Relaxed structures: Mg(0001) on C-ended W2C(110) (ζ-Fe2N structure)

The metal film is strained to fit the substrate, and the learned potential PET-MAD placed it. DFT then relaxed the substrate's upper half and the film's two nearest planes, with the rest of the film rigid.

The interface (24 C, 40 Mg and 48 W atoms), relaxed in r2SCAN+rVV10:
112
Lattice="0 -5.1952 0 15.3576 0 0 0 0 31.3634" pbc="T T F"
C 3.2 -4.058 5.501
C 10.879 -4.058 5.501
C 7.039 -3.735 5.5
C 14.717 -3.735 5.5
W 5.256 -4.722 5.756
W 12.934 -4.722 5.756
W 1.415 -3.071 5.757
W 9.094 -3.071 5.757
W 6.268 -2.126 6.526
W 13.947 -2.126 6.526
W 2.428 -0.471 6.526
W 10.107 -0.471 6.526
W 0.01 -4.768 7.279
W 7.689 -4.768 7.279
W 3.85 -3.025 7.279
W 11.529 -3.025 7.279
W 1.103 -2.272 8.242
W 8.781 -2.272 8.242
W 4.942 -0.327 8.243
W 12.62 -0.327 8.243
C 3.019 -1.313 8.284
C 6.859 -1.285 8.284
C 10.698 -1.313 8.284
C 14.537 -1.285 8.284
W 2.243 -4.761 9.183
W 9.921 -4.761 9.183
W 6.082 -3.032 9.182
W 13.761 -3.032 9.182
W 3.537 -2.176 10.085
W 11.216 -2.176 10.085
W 7.377 -0.422 10.085
W 15.056 -0.422 10.085
W 4.695 -4.759 11.014
W 12.375 -4.756 11.011
C 2.785 -3.891 11.038
C 6.621 -3.907 11.035
C 10.462 -3.89 11.034
C 14.301 -3.905 11.03
W 0.858 -3.041 11.011
W 8.534 -3.041 11.012
W 5.864 -2.191 12.011
W 13.543 -2.189 12.005
C 0.115 -1.326 11.952
C 3.95 -1.284 11.96
C 7.791 -1.321 11.952
C 11.629 -1.278 11.955
W 2.028 -0.41 12.022
W 9.704 -0.406 12.019
W 7.056 -4.792 12.904
W 14.736 -4.795 12.892
W 3.225 -3.016 12.912
W 10.904 -3.013 12.903
W 0.6 -2.223 13.821
W 8.274 -2.204 13.823
W 4.433 -0.396 13.831
W 12.109 -0.395 13.822
W 1.765 -4.819 14.635
W 9.443 -4.801 14.631
W 5.599 -2.989 14.623
W 13.283 -2.986 14.611
C 3.682 -3.876 14.796
C 7.524 -3.926 14.769
C 11.359 -3.86 14.777
C 15.206 -3.939 14.76
W 6.84 -0.498 15.633
W 14.523 -0.523 15.596
W 2.999 -2.12 15.664
W 10.689 -2.103 15.659
C 1.068 -1.336 15.748
C 8.75 -1.312 15.728
C 4.905 -1.287 15.752
C 12.59 -1.284 15.76
Mg 4.155 -4.729 16.807
Mg 11.933 -4.647 16.759
Mg 0.126 -3.137 16.802
Mg 7.908 -3.097 16.766
Mg 5.386 -2.041 17.773
Mg 9.078 -0.498 17.764
Mg 12.984 -1.901 17.875
Mg 1.126 -0.524 17.858
Mg 10.321 -3.026 18.433
Mg 2.649 -2.948 18.419
Mg 6.563 -4.647 19.206
Mg 12.724 -4.37 20.098
Mg 8.065 -2.003 20.385
Mg 0.514 -4.308 20.495
Mg 3.681 -4.58 20.557
Mg 14.345 -1.736 20.578
Mg 9.533 -4.576 20.729
Mg 5.101 -1.976 20.708
Mg 1.989 -1.752 20.846
Mg 11.274 -1.79 20.789
Mg 2.013 -3.647 23.25
Mg 5.085 -3.647 23.25
Mg 8.156 -3.647 23.25
Mg 11.228 -3.647 23.25
Mg 14.3 -3.647 23.25
Mg 0.478 -1.049 23.25
Mg 3.549 -1.049 23.25
Mg 6.621 -1.049 23.25
Mg 9.692 -1.049 23.25
Mg 12.764 -1.049 23.25
Mg 0.478 -4.512 25.813
Mg 3.549 -4.512 25.813
Mg 6.621 -4.512 25.813
Mg 9.692 -4.512 25.813
Mg 12.764 -4.512 25.813
Mg 2.013 -1.915 25.813
Mg 5.085 -1.915 25.813
Mg 8.156 -1.915 25.813
Mg 11.228 -1.915 25.813
Mg 14.299 -1.915 25.813

The strained film alone (40 Mg atoms), relaxed in r2SCAN+rVV10:
40
Lattice="0 -5.1952 0 15.3576 0 0 0 0 31.3634" pbc="T T F"
Mg 0.491 -2.61 17.93
Mg 3.558 -2.601 17.894
Mg 6.62 -2.6 17.923
Mg 9.694 -2.613 17.919
Mg 12.768 -2.624 17.916
Mg 2.029 -0.009 17.92
Mg 5.091 -0.005 17.928
Mg 8.163 -0.001 17.919
Mg 11.238 -0.02 17.934
Mg 14.304 -0.022 17.966
Mg 0.477 -4.426 20.598
Mg 3.553 -4.428 20.611
Mg 6.628 -4.42 20.599
Mg 9.697 -4.417 20.6
Mg 12.763 -4.424 20.613
Mg 2.011 -1.83 20.605
Mg 5.088 -1.821 20.606
Mg 8.161 -1.82 20.598
Mg 11.234 -1.823 20.599
Mg 14.301 -1.829 20.59
Mg 2.013 -3.647 23.25
Mg 5.085 -3.647 23.25
Mg 8.156 -3.647 23.25
Mg 11.228 -3.647 23.25
Mg 14.3 -3.647 23.25
Mg 0.478 -1.049 23.25
Mg 3.549 -1.049 23.25
Mg 6.621 -1.049 23.25
Mg 9.692 -1.049 23.25
Mg 12.764 -1.049 23.25
Mg 0.478 -4.512 25.813
Mg 3.549 -4.512 25.813
Mg 6.621 -4.512 25.813
Mg 9.692 -4.512 25.813
Mg 12.764 -4.512 25.813
Mg 2.013 -1.915 25.813
Mg 5.085 -1.915 25.813
Mg 8.156 -1.915 25.813
Mg 11.228 -1.915 25.813
Mg 14.299 -1.915 25.813

The substrate's slab alone (24 C and 48 W atoms), relaxed in r2SCAN+rVV10:
72
Lattice="0 -5.1952 0 15.3576 0 0 0 0 31.3634" pbc="T T F"
C 3.2 -4.058 5.501
C 10.879 -4.058 5.501
C 7.039 -3.735 5.5
C 14.717 -3.735 5.5
W 5.256 -4.722 5.756
W 12.934 -4.722 5.756
W 1.415 -3.071 5.757
W 9.094 -3.071 5.757
W 6.268 -2.126 6.526
W 13.947 -2.126 6.526
W 2.428 -0.471 6.526
W 10.107 -0.471 6.526
W 0.01 -4.768 7.279
W 7.689 -4.768 7.279
W 3.85 -3.025 7.279
W 11.529 -3.025 7.279
W 1.103 -2.272 8.242
W 8.781 -2.272 8.242
W 4.942 -0.327 8.243
W 12.62 -0.327 8.243
C 3.019 -1.313 8.284
C 6.859 -1.285 8.284
C 10.698 -1.313 8.284
C 14.537 -1.285 8.284
W 2.243 -4.761 9.183
W 9.921 -4.761 9.183
W 6.082 -3.032 9.182
W 13.761 -3.032 9.182
W 3.537 -2.176 10.085
W 11.216 -2.176 10.085
W 7.377 -0.422 10.085
W 15.056 -0.422 10.085
W 4.701 -4.753 11.025
W 12.38 -4.753 11.025
C 2.791 -3.893 11.03
C 6.63 -3.9 11.03
C 10.47 -3.893 11.03
C 14.309 -3.9 11.03
W 0.862 -3.04 11.025
W 8.541 -3.04 11.025
W 5.87 -2.195 12.017
W 13.548 -2.195 12.017
C 0.125 -1.329 11.958
C 3.964 -1.269 11.958
C 7.804 -1.329 11.958
C 11.643 -1.269 11.958
W 2.03 -0.403 12.017
W 9.709 -0.403 12.017
W 7.099 -4.777 12.895
W 14.777 -4.777 12.895
W 3.259 -3.017 12.895
W 10.938 -3.017 12.895
W 0.534 -2.228 13.841
W 8.213 -2.228 13.841
W 4.373 -0.37 13.841
W 12.052 -0.37 13.841
W 1.724 -4.733 14.611
W 9.402 -4.733 14.611
W 5.563 -3.06 14.611
W 13.242 -3.06 14.611
C 3.64 -3.889 14.904
C 7.479 -3.904 14.904
C 11.319 -3.889 14.904
C 15.158 -3.904 14.904
W 3.026 -2.021 15.449
W 10.705 -2.021 15.449
W 6.865 -0.578 15.449
W 14.544 -0.578 15.449
C 4.966 -1.384 15.752
C 12.645 -1.384 15.752
C 1.126 -1.214 15.752
C 8.805 -1.214 15.752

The strained film alone (40 Mg atoms), relaxed in r2SCAN+rVV10:
40
Lattice="0 -5.1952 0 15.3576 0 0 0 0 31.3634" pbc="T T F"
Mg 1.907 -3.618 17.809
Mg 4.979 -3.618 17.809
Mg 8.05 -3.618 17.809
Mg 11.122 -3.618 17.809
Mg 14.193 -3.618 17.809
Mg 0.371 -1.02 17.809
Mg 3.443 -1.02 17.809
Mg 6.514 -1.02 17.809
Mg 9.586 -1.02 17.809
Mg 12.657 -1.02 17.809
Mg 0.374 -4.439 20.484
Mg 3.445 -4.439 20.484
Mg 6.517 -4.439 20.484
Mg 9.588 -4.439 20.484
Mg 12.66 -4.439 20.484
Mg 1.909 -1.841 20.484
Mg 4.981 -1.841 20.484
Mg 8.052 -1.841 20.484
Mg 11.124 -1.841 20.484
Mg 14.195 -1.841 20.484
Mg 1.909 -3.611 23.142
Mg 4.98 -3.611 23.142
Mg 8.052 -3.611 23.142
Mg 11.123 -3.611 23.142
Mg 14.195 -3.611 23.142
Mg 0.373 -1.013 23.142
Mg 3.444 -1.013 23.142
Mg 6.516 -1.013 23.142
Mg 9.588 -1.013 23.142
Mg 12.659 -1.013 23.142
Mg 0.373 -4.476 25.705
Mg 3.444 -4.476 25.705
Mg 6.516 -4.476 25.705
Mg 9.588 -4.476 25.705
Mg 12.659 -4.476 25.705
Mg 1.909 -1.879 25.705
Mg 4.98 -1.879 25.705
Mg 8.052 -1.879 25.705
Mg 11.123 -1.879 25.705
Mg 14.195 -1.879 25.705
